Relaxed point defects in PbSn2O6 (Pbcn)

Each is one defect in a periodic cell, named by the atoms that it adds and removes. Nearby atoms may have rearranged, and its site needn't be the most stable one. Unless it was free, the lattice is the bulk crystal's, which may come from another functional.

Pb in place of one O atom (O95Pb17Sn32, charge +6), loosely relaxed in r2SCAN:
144
Lattice="0 -11.6467 0 0 -5.8233 10.6173 -14.5011 0 0" pbc="T T T"
O -1.315 -9.189 0.208
O -5.921 -6.382 0.267
O -1.148 -6.435 0.343
O -1.379 -3.618 0.267
O -5.869 -0.555 0.296
O -6.129 -9.328 0.389
O -10.624 -6.423 0.442
O -10.852 -3.648 0.424
O -6.056 -3.523 0.428
O -1.091 -0.975 0.478
O -10.922 -0.612 0.611
O -11.13 -9.471 0.66
Pb -1.808 -10.887 1.25
Sn -4.932 -10.652 1.234
Sn -2.439 -7.678 1.226
Sn -4.837 -4.924 1.247
Sn -2.544 -2.253 1.239
Pb -7.226 -7.656 1.329
Sn -11.959 -7.488 1.343
Pb -0.019 -4.848 1.332
Pb -7.219 -1.887 1.344
Pb -12.6 -10.955 1.362
Sn -9.519 -10.644 1.441
Sn -9.565 -4.878 1.401
Sn -11.934 -2.295 1.419
O -3.572 -12.273 2.074
O -3.4 -9.515 2.094
O -13.346 -12.627 2.224
O -3.759 -6.506 2.159
O -3.59 -3.658 2.228
O -8.41 -9.284 2.318
O -13.451 -6.614 2.262
O -8.392 -3.516 2.286
O -8.657 -12.219 2.379
O -8.581 -6.405 2.385
O -13.097 -3.661 2.389
O -5.906 -11.124 2.926
O -1.361 -8.18 2.942
O -5.94 -5.33 2.939
O -1.355 -2.434 2.924
O -11.019 -10.925 3.001
O -5.985 -8.181 3.037
O -11.092 -8.121 3.117
O -10.803 -5.267 3.093
O -1.2 -5.251 3.084
O -6.026 -2.277 3.062
O -1.06 -10.928 3.173
O -10.925 -2.369 3.188
Sn -4.754 -12.579 3.889
Sn -4.811 -6.776 3.936
Pb -0.068 -12.785 4.034
Pb -7.187 -9.759 4.034
Sn -2.438 -9.599 4.038
Pb -7.195 -3.983 4.013
Sn -2.456 -3.907 3.962
Sn -9.665 -12.704 4.082
Pb -0.072 -6.868 4.09
Sn -9.697 -6.766 4.072
Sn -12.022 -3.962 4.129
Sn -11.893 -9.619 4.324
O -3.487 -13.874 4.77
O -3.717 -10.963 4.783
O -13.329 -10.944 4.761
O -3.736 -5.191 4.833
O -8.361 -13.95 4.912
O -8.718 -11.009 4.878
O -8.421 -8.095 4.89
O -3.519 -8.048 4.854
O -13.113 -13.993 4.971
O -13.355 -5.223 4.962
O -8.611 -5.245 5.008
O -13.113 -8.148 5.066
O -5.907 -12.123 5.543
O -1.268 -9.154 5.629
O -5.914 -6.344 5.628
O -1.309 -3.374 5.586
O -10.788 -12.197 5.728
O -1.172 -12.166 5.715
O -6.024 -3.51 5.732
O -6.059 -9.297 5.752
O -10.772 -6.409 5.815
O -1.214 -6.364 5.809
O -10.967 -3.525 5.839
O -10.87 -9.267 5.955
Sn -2.46 -13.521 6.523
Sn -12.017 -13.523 6.65
Pb -7.152 -13.488 6.615
Sn -4.795 -10.663 6.553
Pb -14.459 -10.522 6.611
Sn -2.47 -7.728 6.625
Sn -4.788 -4.866 6.584
Sn -9.614 -10.672 6.707
Pb -7.27 -7.633 6.653
Sn -9.671 -4.83 6.717
Pb -0.045 -4.697 6.692
Sn -12.021 -7.664 6.788
O -3.517 -15.149 7.395
O -3.723 -12.249 7.443
O -3.502 -9.371 7.433
O -8.415 -15.121 7.531
O -13.257 -12.165 7.5
O -3.703 -6.415 7.526
O -13.193 -14.969 7.642
O -8.537 -12.187 7.595
O -8.397 -9.31 7.557
O -13.299 -6.336 7.604
O -13.137 -9.213 7.677
O -8.58 -6.307 7.717
O -1.318 -13.95 8.193
O -5.896 -11.081 8.233
O -1.119 -11.025 8.339
O -1.346 -8.205 8.28
O -5.805 -5.209 8.347
O -6.073 -13.92 8.388
O -10.944 -13.839 8.426
O -10.702 -11.001 8.428
O -6.071 -8.082 8.382
O -10.976 -8.042 8.52
O -1.169 -5.178 8.472
O -10.756 -5.124 8.5
Sn -2.483 -15.385 9.112
Pb -7.27 -15.588 9.241
Sn -12.027 -15.389 9.227
Pb -14.439 -12.679 9.23
Sn -4.798 -12.577 9.193
Sn -2.464 -9.769 9.164
Sn -4.775 -6.802 9.234
Sn -9.589 -12.575 9.297
Pb -7.203 -9.751 9.281
Sn -12.009 -9.742 9.312
Pb -14.464 -6.958 9.255
Sn -9.703 -6.755 9.387
O -13.39 -16.718 10.102
O -3.546 -13.89 10.111
O -3.732 -11.029 10.124
O -3.534 -8.157 10.083
O -3.554 -16.798 10.248
O -8.5 -14.007 10.243
O -8.437 -8.083 10.247
O -8.612 -16.919 10.344
O -13.219 -11.101 10.252
O -8.489 -11.113 10.309
O -13.106 -8.248 10.34
O -13.065 -13.972 10.369

Pb in place of one O atom (O95Pb17Sn32, charge +3, atomic moments summing to 0.9 μB), loosely relaxed in r2SCAN:
144
Lattice="0 -11.6467 0 0 -5.8233 10.6173 -14.5011 0 0" pbc="T T T"
O -1.399 -3.474 0.214
O -1.345 -9.307 0.3
O -5.928 -6.394 0.269
O -5.9 -0.546 0.283
O -6.09 -9.356 0.431
O -1.163 -6.465 0.421
O -6.106 -3.554 0.425
O -10.985 -9.345 0.531
O -10.764 -6.383 0.481
O -10.975 -3.511 0.525
O -1.195 -0.644 0.486
O -10.793 -0.622 0.558
Sn -2.571 -1.993 1.14
Sn -4.794 -10.686 1.239
Sn -2.455 -7.783 1.247
Sn -4.839 -4.918 1.226
Sn -12.073 -7.672 1.3
Pb -7.269 -7.669 1.326
Pb -0.033 -4.745 1.3
Pb -7.229 -1.856 1.299
Sn -9.693 -10.657 1.382
Pb -0.023 -10.581 1.408
Sn -9.663 -4.797 1.388
Sn -12.091 -1.953 1.387
O -3.695 -12.285 2.142
O -3.504 -9.399 2.136
O -3.739 -6.486 2.149
O -3.621 -3.575 2.103
O -13.312 -6.392 2.249
O -8.564 -12.145 2.345
O -8.45 -9.32 2.256
O -8.476 -3.409 2.303
O -13.439 -12.369 2.374
O -13.035 -9.234 2.416
O -8.512 -6.24 2.362
O -13.123 -3.467 2.385
O -1.379 -2.655 2.689
O -5.895 -11.092 2.93
O -1.303 -8.248 2.91
O -5.901 -5.29 2.945
O -6.076 -8.129 3.045
O -10.821 -7.776 3
O -1.227 -5.281 3.027
O -6.081 -2.266 3.067
O -10.705 -10.847 3.228
O -10.675 -5.005 3.201
O -1.067 -11.023 3.251
O -11.111 -1.981 3.295
Sn -2.562 -3.992 3.831
Sn -4.795 -12.587 3.884
Sn -2.478 -9.682 3.902
Sn -4.817 -6.809 3.898
Pb -0.601 -13.051 4.044
Pb -7.23 -9.766 3.966
Sn -11.715 -9.194 3.987
Pb -0.03 -6.868 3.967
Pb -7.187 -3.951 3.97
Sn -9.482 -12.64 4.056
Sn -9.578 -6.587 4.074
Sn -12.055 -3.843 4.088
Pb -12.506 -11.812 4.361
O -3.398 -13.854 4.688
O -3.725 -11.007 4.797
O -3.512 -8.088 4.786
O -3.758 -5.225 4.817
O -8.447 -8.08 4.863
O -13.37 -5.144 4.894
O -8.384 -13.997 4.961
O -13.17 -13.872 5.032
O -8.577 -11.087 5.038
O -13.092 -8.13 5.038
O -8.521 -5.199 5.11
O -1.313 -3.381 5.455
O -5.907 -12.202 5.574
O -1.303 -9.225 5.553
O -5.924 -6.383 5.583
O -6.092 -9.343 5.719
O -1.198 -6.416 5.717
O -6 -3.49 5.708
O -10.782 -12.325 5.796
O -1.216 -12.227 5.849
O -10.759 -6.43 5.807
O -10.953 -9.349 5.852
O -11.006 -3.547 5.855
Sn -4.823 -10.699 6.54
Sn -2.531 -13.648 6.588
Sn -2.477 -7.763 6.552
Pb -7.278 -7.668 6.631
Sn -4.831 -4.898 6.562
Pb -7.191 -13.514 6.685
Sn -9.674 -10.688 6.736
Pb -0.05 -4.771 6.657
Pb -0.125 -10.483 6.795
Sn -12.025 -7.709 6.789
Sn -9.702 -4.851 6.773
Sn -12.017 -13.68 6.858
O -3.505 -15.267 7.424
O -3.772 -12.32 7.442
O -3.513 -9.413 7.399
O -3.751 -6.479 7.449
O -13.343 -12.254 7.473
O -8.432 -9.341 7.549
O -8.423 -15.16 7.583
O -13.357 -6.431 7.588
O -13.174 -15.137 7.735
O -8.621 -12.23 7.651
O -13.108 -9.282 7.673
O -8.62 -6.378 7.701
O -1.339 -14.082 8.212
O -5.931 -11.136 8.224
O -1.329 -8.263 8.203
O -5.948 -5.289 8.234
O -6.04 -13.991 8.399
O -1.264 -11.105 8.431
O -10.782 -11.021 8.448
O -6.085 -8.132 8.356
O -1.208 -5.247 8.395
O -10.982 -8.094 8.515
O -10.799 -5.206 8.499
O -10.975 -13.943 8.562
Sn -2.468 -15.54 9.229
Sn -4.8 -12.621 9.214
Sn -2.529 -9.72 9.182
Sn -4.841 -6.768 9.184
Pb -7.254 -15.622 9.316
Pb -0.033 -12.741 9.275
Pb -7.23 -9.791 9.272
Pb -0.056 -6.906 9.33
Sn -12.067 -15.584 9.439
Sn -9.682 -12.591 9.377
Sn -12.032 -9.716 9.389
Sn -9.707 -6.793 9.403
O -3.582 -8.109 10.025
O -3.749 -16.845 10.097
O -3.507 -13.925 10.096
O -3.768 -11.026 10.095
O -8.434 -13.942 10.214
O -13.335 -11.058 10.179
O -8.432 -8.134 10.21
O -13.332 -16.909 10.307
O -8.606 -16.933 10.337
O -13.192 -14.041 10.317
O -8.592 -11.071 10.31
O -13.192 -8.227 10.344

Sn in place of one O atom (O95Pb16Sn33, charge +2), loosely relaxed in r2SCAN:
144
Lattice="0 -11.6467 0 0 -5.8233 10.6173 -14.5011 0 0" pbc="T T T"
O -1.382 -3.481 0.219
O -1.345 -9.294 0.289
O -5.913 -6.394 0.268
O -5.885 -0.559 0.277
O -6.086 -9.368 0.432
O -1.163 -6.453 0.416
O -6.086 -3.567 0.416
O -10.981 -9.364 0.545
O -10.748 -6.425 0.507
O -10.953 -3.543 0.524
O -1.159 -0.655 0.508
O -10.77 -0.64 0.557
Sn -2.552 -2.001 1.141
Sn -4.787 -10.697 1.237
Sn -2.449 -7.778 1.238
Sn -4.809 -4.919 1.218
Pb -7.262 -7.674 1.32
Pb -0.013 -4.748 1.303
Pb -7.202 -1.887 1.293
Sn -9.678 -10.664 1.388
Pb -0.023 -10.564 1.381
Sn -12.061 -7.706 1.351
Sn -9.656 -4.838 1.403
Sn -12.06 -1.983 1.353
O -3.695 -12.301 2.138
O -3.506 -9.398 2.126
O -3.729 -6.482 2.143
O -3.602 -3.575 2.109
O -8.515 -12.153 2.319
O -8.442 -9.325 2.258
O -13.305 -6.392 2.261
O -8.475 -3.44 2.305
O -13.34 -12.348 2.402
O -13.104 -9.229 2.39
O -8.545 -6.3 2.383
O -13.092 -3.454 2.395
O -1.363 -2.62 2.712
O -5.889 -11.1 2.929
O -1.322 -8.228 2.909
O -5.904 -5.301 2.922
O -6.064 -8.13 3.04
O -1.218 -5.268 3.03
O -10.917 -7.915 3.11
O -6.092 -2.283 3.088
O -1.093 -11.013 3.206
O -10.693 -10.931 3.211
O -10.699 -5.065 3.195
O -11.071 -1.971 3.301
Sn -2.536 -3.971 3.844
Sn -4.793 -12.598 3.883
Sn -2.488 -9.667 3.898
Sn -4.812 -6.8 3.89
Pb -0.585 -12.97 4.045
Sn -9.38 -12.647 4.037
Pb -7.211 -9.759 3.967
Pb -0.039 -6.863 3.974
Pb -7.192 -3.994 3.985
Sn -11.92 -9.35 4.065
Sn -9.635 -6.679 4.084
Sn -12.05 -3.886 4.092
Sn -12.323 -12.002 4.188
O -3.42 -13.87 4.703
O -3.726 -11.01 4.786
O -3.532 -8.082 4.785
O -3.756 -5.214 4.805
O -8.428 -8.1 4.878
O -13.383 -5.131 4.9
O -8.384 -14.034 4.982
O -13.118 -13.788 4.996
O -8.556 -11.091 5.046
O -13.157 -8.116 5.098
O -8.557 -5.241 5.083
O -1.335 -9.222 5.542
O -1.296 -3.37 5.464
O -5.903 -12.205 5.575
O -5.928 -6.372 5.572
O -10.819 -12.31 5.725
O -6.077 -9.345 5.723
O -1.209 -6.401 5.724
O -6.005 -3.506 5.717
O -10.778 -6.418 5.821
O -11.001 -3.538 5.842
O -1.247 -12.228 5.856
O -10.933 -9.311 5.863
Sn -4.809 -10.703 6.539
Sn -2.471 -7.773 6.546
Sn -2.524 -13.655 6.588
Pb -7.263 -7.669 6.636
Sn -4.819 -4.904 6.559
Pb -7.176 -13.515 6.693
Sn -9.681 -10.671 6.725
Pb -0.023 -10.505 6.69
Pb -0.057 -4.766 6.673
Sn -12.022 -7.704 6.804
Sn -9.696 -4.857 6.762
Sn -12.008 -13.677 6.862
O -3.504 -15.269 7.426
O -3.762 -12.319 7.445
O -3.516 -9.412 7.408
O -3.746 -6.485 7.44
O -13.305 -12.271 7.496
O -8.422 -9.348 7.546
O -8.408 -15.174 7.572
O -8.651 -12.243 7.625
O -13.343 -6.409 7.598
O -13.162 -15.136 7.729
O -13.101 -9.248 7.707
O -8.609 -6.378 7.696
O -1.34 -14.078 8.218
O -5.936 -11.148 8.216
O -1.338 -8.234 8.209
O -5.93 -5.302 8.235
O -6.031 -13.994 8.406
O -1.184 -11.073 8.392
O -10.774 -11.03 8.445
O -6.075 -8.138 8.363
O -1.202 -5.245 8.42
O -10.968 -8.089 8.532
O -10.784 -5.2 8.501
O -10.947 -13.957 8.552
Sn -2.467 -15.534 9.227
Sn -4.791 -12.616 9.211
Sn -2.478 -9.737 9.161
Sn -4.815 -6.782 9.184
Pb -7.241 -15.637 9.31
Pb -0.018 -12.731 9.272
Pb -7.229 -9.801 9.268
Pb -0.045 -6.914 9.324
Sn -12.062 -15.577 9.438
Sn -9.68 -12.598 9.38
Sn -12.024 -9.723 9.385
Sn -9.689 -6.792 9.4
O -3.559 -8.124 10.025
O -3.732 -16.853 10.099
O -3.512 -13.927 10.096
O -3.746 -11.026 10.082
O -8.42 -13.948 10.199
O -13.307 -11.064 10.195
O -8.418 -8.142 10.205
O -13.317 -16.916 10.304
O -8.595 -16.936 10.337
O -13.165 -14.035 10.326
O -8.583 -11.091 10.318
O -13.189 -8.239 10.351

Sn in place of one O atom (O95Pb16Sn33, charge +4), loosely relaxed in r2SCAN:
144
Lattice="0 -11.6467 0 0 -5.8233 10.6173 -14.5011 0 0" pbc="T T T"
O -1.446 -9.136 0.189
O -5.876 -6.332 0.292
O -1.311 -3.403 0.276
O -5.929 -0.519 0.279
O -1.232 -6.418 0.375
O -10.878 -3.711 0.415
O -6.052 -3.494 0.405
O -6.144 -9.38 0.461
O -10.637 -6.482 0.459
O -1.108 -0.519 0.524
O -10.836 -0.721 0.62
O -11.082 -9.541 0.653
Sn -2.556 -7.722 1.216
Sn -4.777 -4.82 1.249
Sn -12.28 -11.103 1.336
Sn -4.802 -10.685 1.251
Sn -11.987 -7.561 1.339
Pb -7.174 -7.631 1.327
Pb -0.094 -4.821 1.311
Pb -7.201 -1.871 1.331
Sn -2.437 -1.903 1.254
Sn -9.377 -10.593 1.426
Sn -9.581 -4.913 1.407
Sn -11.979 -2.385 1.424
Pb -0.369 -10.201 1.558
O -3.758 -12.285 2.138
O -3.511 -9.379 2.133
O -3.493 -3.528 2.137
O -13.223 -12.602 2.198
O -13.479 -6.649 2.226
O -3.723 -6.418 2.169
O -8.403 -3.523 2.249
O -8.62 -12.203 2.379
O -8.407 -9.206 2.369
O -8.566 -6.404 2.398
O -13.108 -3.744 2.405
O -5.938 -11.099 2.928
O -1.284 -8.301 2.865
O -5.91 -5.266 2.918
O -1.29 -2.412 2.907
O -10.954 -10.946 2.983
O -11.097 -8.146 3.114
O -6.02 -8.115 3.077
O -10.801 -5.288 3.112
O -1.205 -5.253 3.091
O -6.078 -2.291 3.087
O -1.361 -11.143 3.186
O -10.919 -2.406 3.182
Sn -4.804 -12.586 3.902
Sn -4.797 -6.74 3.912
Sn -2.464 -3.857 3.898
Pb -0.05 -12.749 4.004
Sn -2.542 -9.673 3.953
Pb -7.227 -3.982 3.994
Sn -9.691 -12.687 4.059
Pb -7.161 -9.762 4.051
Pb -0.075 -6.885 4.057
Sn -9.697 -6.794 4.078
Sn -12.026 -3.98 4.145
Sn -11.92 -9.649 4.293
O -13.395 -10.927 4.713
O -3.495 -13.869 4.772
O -3.784 -10.98 4.822
O -3.501 -8.037 4.795
O -3.736 -5.153 4.796
O -8.41 -13.957 4.908
O -8.723 -11.017 4.887
O -8.421 -8.11 4.916
O -13.118 -13.998 4.962
O -13.128 -8.166 5.043
O -13.35 -5.255 4.968
O -8.619 -5.256 5.009
O -5.951 -12.133 5.57
O -1.339 -9.222 5.577
O -5.922 -6.333 5.588
O -1.333 -3.417 5.575
O -10.823 -12.204 5.722
O -6.046 -3.51 5.719
O -1.148 -12.238 5.761
O -6.045 -9.291 5.775
O -10.788 -6.432 5.814
O -1.225 -6.409 5.765
O -10.89 -9.287 5.925
O -10.978 -3.543 5.859
Sn -2.471 -13.573 6.539
Pb -7.186 -13.514 6.618
Sn -4.8 -10.675 6.582
Pb -0.034 -10.55 6.619
Sn -2.478 -7.769 6.594
Sn -4.79 -4.867 6.551
Sn -12.051 -13.537 6.66
Sn -9.635 -10.682 6.705
Pb -7.242 -7.63 6.659
Sn -9.669 -4.847 6.722
Pb -0.069 -4.749 6.682
Sn -12.066 -7.681 6.786
O -3.537 -15.178 7.414
O -3.739 -12.273 7.44
O -13.303 -12.197 7.521
O -3.511 -9.37 7.462
O -8.398 -9.333 7.549
O -3.728 -6.442 7.469
O -8.415 -15.145 7.559
O -13.207 -15.011 7.629
O -8.571 -12.212 7.597
O -13.13 -9.289 7.625
O -13.368 -6.402 7.622
O -8.601 -6.354 7.692
O -1.371 -13.99 8.231
O -5.915 -11.078 8.248
O -5.904 -5.269 8.24
O -1.326 -8.174 8.259
O -10.968 -13.865 8.439
O -6.087 -13.899 8.403
O -10.72 -11.026 8.434
O -1.148 -10.99 8.399
O -6.071 -8.093 8.393
O -10.995 -8.077 8.506
O -10.753 -5.16 8.481
O -1.163 -5.161 8.462
Sn -2.538 -15.485 9.168
Sn -12.044 -15.44 9.21
Sn -4.798 -12.548 9.198
Sn -2.451 -9.665 9.222
Sn -4.789 -6.766 9.224
Pb -7.203 -15.589 9.263
Pb -0.019 -12.701 9.255
Sn -9.603 -12.608 9.307
Sn -12.053 -9.773 9.298
Pb -7.231 -9.752 9.289
Pb -0.029 -6.887 9.381
Sn -9.71 -6.789 9.366
O -3.744 -16.807 10.114
O -3.613 -13.901 10.093
O -3.721 -10.972 10.113
O -3.488 -8.048 10.113
O -13.174 -16.851 10.151
O -8.454 -8.105 10.243
O -8.606 -16.928 10.299
O -8.477 -14.015 10.261
O -13.264 -11.133 10.255
O -8.501 -11.143 10.313
O -13.115 -8.286 10.332
O -13.105 -14.04 10.372

Sn in place of one O atom (O95Pb16Sn33, charge +6), loosely relaxed in r2SCAN:
144
Lattice="0 -11.6467 0 0 -5.8233 10.6173 -14.5011 0 0" pbc="T T T"
O -1.451 -3.343 0.19
O -1.294 -9.222 0.308
O -5.875 -6.382 0.302
O -5.881 -0.561 0.305
O -1.182 -0.628 0.35
O -6.071 -9.321 0.405
O -6.066 -3.532 0.37
O -10.875 -9.545 0.456
O -10.785 -6.488 0.505
O -11.002 -3.573 0.501
O -10.706 -0.703 0.458
O -0.91 -6.46 0.61
Pb -14.465 -10.68 1.095
Pb -14.495 -4.439 1.101
Sn -4.83 -10.667 1.221
Sn -4.8 -4.852 1.225
Sn -2.574 -1.865 1.182
Sn -9.532 -10.814 1.323
Sn -11.76 -7.996 1.329
Pb -7.255 -7.657 1.318
Sn -2.403 -7.689 1.25
Pb -7.234 -1.916 1.27
Sn -9.709 -4.853 1.404
Sn -12 -1.937 1.385
O -3.5 -9.29 2.082
O -3.566 -3.478 2.097
O -13.366 -12.249 2.231
O -3.684 -12.163 2.204
O -8.444 -9.36 2.213
O -3.652 -6.405 2.168
O -8.442 -3.528 2.25
O -8.474 -12.23 2.377
O -13.08 -9.328 2.408
O -8.637 -6.37 2.352
O -13.161 -3.431 2.406
O -5.913 -5.257 2.896
O -1.163 -4.967 2.9
O -1.42 -2.257 2.873
O -10.74 -11.188 2.983
O -5.838 -11.01 2.973
O -6.058 -8.097 3.045
O -6.062 -2.314 3.027
O -1.124 -10.733 3.102
O -1.174 -7.958 3.051
O -10.902 -5.247 3.11
O -10.932 -2.284 3.126
O -10.935 -8.126 3.174
Sn -4.882 -12.611 3.899
Sn -2.833 -9.756 3.887
Sn -4.825 -6.716 3.867
Sn -2.558 -3.742 3.864
Pb -0.003 -12.817 3.968
Sn -9.621 -12.662 4.041
Pb -7.255 -9.748 3.96
Sn -14.439 -9.3 3.959
Pb -7.228 -3.953 3.97
Sn -11.584 -9.851 4.086
Sn -9.679 -6.722 4.069
Pb -0.2 -6.308 4.133
Sn -11.958 -3.803 4.085
O -3.548 -13.851 4.81
O -13.31 -10.748 4.84
O -3.522 -8.051 4.756
O -13.281 -7.903 4.84
O -3.706 -5.143 4.761
O -8.4 -13.955 4.918
O -3.767 -11.112 4.896
O -8.726 -10.987 4.923
O -8.429 -8.09 4.871
O -13.06 -13.898 5.021
O -8.627 -5.214 4.985
O -13.345 -5.002 4.991
O -1.334 -9.315 5.471
O -1.311 -3.348 5.51
O -5.995 -12.169 5.58
O -5.891 -6.33 5.565
O -10.82 -12.175 5.733
O -1.119 -12.206 5.709
O -6.061 -9.331 5.695
O -6.04 -3.499 5.696
O -10.823 -6.415 5.765
O -10.941 -3.495 5.839
O -10.969 -9.291 5.872
O -1.294 -6.288 5.867
Sn -2.533 -7.747 6.546
Sn -4.781 -4.839 6.538
Sn -2.474 -13.559 6.559
Sn -4.895 -10.719 6.591
Pb -7.218 -7.663 6.606
Sn -11.967 -13.535 6.74
Pb -7.22 -13.537 6.661
Sn -9.655 -10.685 6.729
Sn -12.082 -7.692 6.688
Sn -9.67 -4.848 6.702
Pb -0.09 -4.57 6.807
Pb -0.049 -10.668 6.852
O -3.47 -15.198 7.432
O -3.522 -9.41 7.355
O -3.735 -12.274 7.47
O -8.421 -9.333 7.53
O -13.402 -6.404 7.486
O -3.747 -6.44 7.451
O -8.42 -15.16 7.56
O -13.304 -12.261 7.618
O -8.597 -12.212 7.637
O -13.184 -9.249 7.635
O -8.604 -6.396 7.603
O -13.118 -15.027 7.712
O -1.348 -8.282 8.136
O -1.277 -14.05 8.214
O -5.915 -5.257 8.212
O -5.928 -11.126 8.282
O -6.073 -8.128 8.349
O -6.022 -13.968 8.379
O -10.766 -11.019 8.441
O -11.047 -8.07 8.445
O -10.749 -5.227 8.413
O -10.96 -13.903 8.5
O -1.213 -11.087 8.537
O -1.167 -5.189 8.503
Sn -2.494 -15.488 9.233
Sn -4.793 -12.613 9.231
Sn -2.57 -9.678 9.156
Pb -0.017 -6.993 9.206
Sn -4.855 -6.743 9.181
Sn -11.965 -15.576 9.314
Pb -7.227 -15.601 9.28
Pb -7.267 -9.795 9.269
Sn -11.998 -9.696 9.336
Sn -9.672 -6.834 9.295
Pb -14.452 -12.807 9.379
Sn -9.656 -12.597 9.352
O -3.565 -8.049 10.035
O -13.22 -16.976 10.103
O -3.739 -16.805 10.116
O -3.428 -13.847 10.112
O -3.706 -11.02 10.122
O -8.513 -17.01 10.244
O -8.428 -13.956 10.203
O -13.247 -11.076 10.215
O -8.449 -8.18 10.175
O -8.608 -11.111 10.333
O -13.096 -14.132 10.444
O -13.238 -8.294 10.379

Sn in place of one O atom (O95Pb16Sn33, charge +3, atomic moments summing to 0.9 μB), loosely relaxed in r2SCAN:
144
Lattice="0 -11.6467 0 0 -5.8233 10.6173 -14.5011 0 0" pbc="T T T"
O -1.382 -3.48 0.226
O -1.343 -9.299 0.294
O -5.913 -6.394 0.272
O -5.886 -0.558 0.281
O -6.088 -9.369 0.435
O -1.162 -6.457 0.415
O -6.085 -3.566 0.417
O -10.986 -9.366 0.541
O -10.749 -6.422 0.499
O -10.958 -3.544 0.515
O -1.154 -0.659 0.513
O -10.775 -0.64 0.555
Sn -2.554 -1.998 1.148
Sn -4.786 -10.695 1.241
Sn -2.448 -7.781 1.244
Sn -4.809 -4.919 1.223
Sn -12.062 -7.702 1.337
Pb -7.26 -7.677 1.321
Pb -0.015 -4.753 1.301
Sn -12.063 -1.986 1.348
Pb -7.204 -1.885 1.291
Sn -9.682 -10.664 1.384
Pb -0.025 -10.569 1.389
Sn -9.654 -4.833 1.395
O -3.692 -12.296 2.144
O -3.499 -9.401 2.132
O -3.725 -6.483 2.149
O -3.602 -3.572 2.113
O -8.528 -12.155 2.32
O -8.449 -9.327 2.263
O -13.307 -6.396 2.262
O -8.475 -3.434 2.309
O -13.354 -12.355 2.411
O -13.093 -9.242 2.39
O -8.54 -6.296 2.375
O -13.096 -3.463 2.387
O -1.357 -2.614 2.72
O -5.889 -11.097 2.934
O -1.315 -8.231 2.916
O -5.899 -5.3 2.929
O -6.062 -8.129 3.041
O -1.217 -5.262 3.027
O -10.91 -7.896 3.094
O -6.097 -2.273 3.089
O -1.072 -11.009 3.224
O -10.713 -10.921 3.22
O -10.693 -5.058 3.191
O -11.073 -1.974 3.291
Sn -2.539 -3.971 3.845
Sn -4.792 -12.595 3.886
Sn -2.482 -9.674 3.902
Sn -4.807 -6.803 3.895
Sn -9.387 -12.657 4.04
Pb -7.212 -9.756 3.969
Pb -0.043 -6.856 3.974
Pb -7.188 -3.992 3.983
Pb -0.576 -12.975 4.051
Sn -11.894 -9.326 4.056
Sn -9.625 -6.667 4.08
Sn -12.046 -3.884 4.086
Sn -12.303 -12.016 4.18
O -3.401 -13.856 4.701
O -3.723 -11.009 4.794
O -3.516 -8.086 4.79
O -3.752 -5.213 4.809
O -8.431 -8.098 4.879
O -13.388 -5.125 4.9
O -8.383 -14.036 4.987
O -13.128 -13.786 4.981
O -8.564 -11.089 5.036
O -13.153 -8.114 5.085
O -8.553 -5.235 5.084
O -1.291 -3.365 5.466
O -5.902 -12.206 5.578
O -1.314 -9.237 5.555
O -5.924 -6.375 5.575
O -10.831 -12.303 5.722
O -6.077 -9.345 5.725
O -1.208 -6.403 5.724
O -6 -3.504 5.714
O -10.78 -6.417 5.813
O -11.008 -3.537 5.841
O -1.231 -12.225 5.854
O -10.945 -9.319 5.863
Sn -4.81 -10.701 6.543
Sn -2.525 -13.649 6.593
Sn -2.468 -7.774 6.554
Pb -7.262 -7.67 6.636
Sn -4.818 -4.905 6.562
Pb -7.173 -13.519 6.697
Sn -9.681 -10.674 6.721
Pb -0.034 -10.513 6.702
Pb -0.059 -4.769 6.673
Sn -12.024 -7.702 6.8
Sn -9.698 -4.855 6.761
Sn -12.009 -13.671 6.854
O -3.498 -15.27 7.425
O -3.762 -12.318 7.448
O -3.509 -9.413 7.411
O -3.744 -6.485 7.445
O -13.322 -12.267 7.484
O -8.424 -9.35 7.547
O -8.408 -15.176 7.576
O -8.657 -12.253 7.614
O -13.349 -6.415 7.6
O -13.166 -15.132 7.722
O -13.108 -9.269 7.684
O -8.615 -6.383 7.693
O -1.337 -14.076 8.218
O -5.936 -11.15 8.219
O -1.33 -8.237 8.214
O -5.933 -5.301 8.237
O -6.027 -13.998 8.408
O -1.189 -11.071 8.389
O -10.779 -11.035 8.437
O -6.074 -8.137 8.362
O -1.202 -5.24 8.416
O -10.959 -13.953 8.549
O -10.977 -8.094 8.526
O -10.791 -5.204 8.496
Sn -2.47 -15.533 9.231
Sn -4.792 -12.618 9.216
Sn -2.482 -9.733 9.17
Sn -4.817 -6.781 9.187
Pb -7.243 -15.637 9.314
Pb -0.022 -12.731 9.274
Pb -7.226 -9.798 9.268
Pb -0.047 -6.908 9.329
Sn -12.063 -15.58 9.434
Sn -9.679 -12.6 9.374
Sn -12.027 -9.731 9.376
Sn -9.694 -6.796 9.397
O -3.555 -8.12 10.029
O -3.732 -16.852 10.103
O -3.508 -13.926 10.1
O -3.746 -11.025 10.086
O -8.422 -13.949 10.203
O -13.31 -11.069 10.192
O -8.421 -8.142 10.206
O -13.317 -16.918 10.31
O -8.601 -16.937 10.334
O -13.173 -14.037 10.321
O -8.584 -11.088 10.31
O -13.191 -8.244 10.341
